Relaxed crystal structures

Nb5Ru3 (Im-3m), relaxed in r2SCAN:
{"group": "Im-3m", "cell": {"a": 6.376}, "sites": [["Nb", "2a", 0, 0, 0], ["Nb", "8c", 0.25, 0.25, 0.25], ["Ru", "6b", 0, 0.5, 0.5]]}

Nb5Re3 (Im-3m), relaxed in r2SCAN:
{"group": "Im-3m", "cell": {"a": 6.425}, "sites": [["Nb", "2a", 0, 0, 0], ["Nb", "8c", 0.25, 0.25, 0.25], ["Re", "6b", 0, 0.5, 0.5]]}

Nb5Re3 (Im-3m), relaxed in revTPSS:
{"group": "Im-3m", "cell": {"a": 6.391}, "sites": [["Nb", "2a", 0, 0, 0], ["Nb", "8c", 0.25, 0.25, 0.25], ["Re", "6b", 0, 0.5, 0.5]]}

Nb3Ir (Pm-3n), relaxed in revTPSS:
{"group": "Pm-3n", "cell": {"a": 5.123}, "sites": [["Nb", "6c", 0.25, 0, 0.5], ["Ir", "2a", 0, 0, 0]]}

Nb5Re2Os (I4/mmm), relaxed in r2SCAN:
{"group": "I4/mmm", "cell": {"a": 6.413, "c": 6.421}, "sites": [["Nb", "2a", 0, 0, 0], ["Nb", "8f", 0.25, 0.25, 0.25], ["Re", "4c", 0, 0.5, 0], ["Os", "2b", 0, 0, 0.5]]}

Nb5WOs2 (R-3m), relaxed in r2SCAN:
{"group": "R-3m", "cell": {"a": 4.539, "c": 22.25}, "sites": [["Nb", "3a", 0, 0, 0], ["Nb", "6c", 0, 0, 0.1258], ["Nb", "6c", 0, 0, 0.3758], ["Os", "6c", 0, 0, 0.2494], ["W", "3b", 0, 0, 0.5]]}

Nb3ReOs (R-3m), relaxed in r2SCAN:
{"group": "R-3m", "cell": {"a": 4.524, "c": 27.719}, "sites": [["Nb", "3a", 0, 0, 0], ["Nb", "6c", 0, 0, 0.1006], ["Nb", "6c", 0, 0, 0.2997], ["Nb", "3b", 0, 0, 0.5], ["Re", "6c", 0, 0, 0.1993], ["Os", "6c", 0, 0, 0.4012]]}

Nb3WOs (R-3m), relaxed in r2SCAN:
{"group": "R-3m", "cell": {"a": 4.547, "c": 27.84}, "sites": [["Nb", "3a", 0, 0, 0], ["Nb", "6c", 0, 0, 0.1003], ["Nb", "6c", 0, 0, 0.2996], ["Nb", "3b", 0, 0, 0.5], ["W", "6c", 0, 0, 0.1994], ["Os", "6c", 0, 0, 0.4]]}

Nb5WOs2 (P-4m2), relaxed in r2SCAN:
{"group": "P-4m2", "cell": {"a": 5.111, "c": 5.136}, "sites": [["Nb", "4j", 0.2509, 0, 0.2494], ["Nb", "1b", 0.5, 0.5, 0], ["W", "1c", 0.5, 0.5, 0.5], ["Os", "2g", 0, 0.5, 0.2543]]}

Nb40W8Os16O (P-4m2), no spin, relaxed in r2SCAN:
{"group": "P-4m2", "cell": {"a": 10.258, "c": 10.287}, "sites": [["O", "1a", 0, 0, 0], ["Nb", "4j", 0.1361, 0, 0.1351], ["Nb", "4j", 0.3794, 0, 0.1224], ["Nb", "4j", 0.1256, 0, 0.6253], ["Nb", "4j", 0.3744, 0, 0.623], ["Nb", "4k", 0.1261, 0.5, 0.1271], ["Nb", "4k", 0.3749, 0.5, 0.1247], ["Nb", "4k", 0.1257, 0.5, 0.6241], ["Nb", "4k", 0.3746, 0.5, 0.6251], ["Nb", "4h", 0.2507, 0.2507, 0], ["Nb", "4i", 0.25, 0.25, 0.5], ["W", "8l", 0.2502, 0.2509, 0.2499], ["Os", "4j", 0.2574, 0, 0.8693], ["Os", "4j", 0.2511, 0, 0.3756], ["Os", "4k", 0.2505, 0.5, 0.8731], ["Os", "4k", 0.2503, 0.5, 0.3735]]}

Nb5WOs2 (P3121), relaxed in r2SCAN:
{"group": "P3_121", "cell": {"a": 7.24, "c": 8.868}, "sites": [["Nb", "6c", 0.9172, 0.6669, -0.0008], ["Nb", "6c", 0.4162, 0.6679, 0.4999], ["Nb", "3b", 0.0862, 0, "5/6"], ["W", "3a", 0.5829, 0, "1/3"], ["Os", "6c", 0.6633, 0.6673, 0.2486]]}
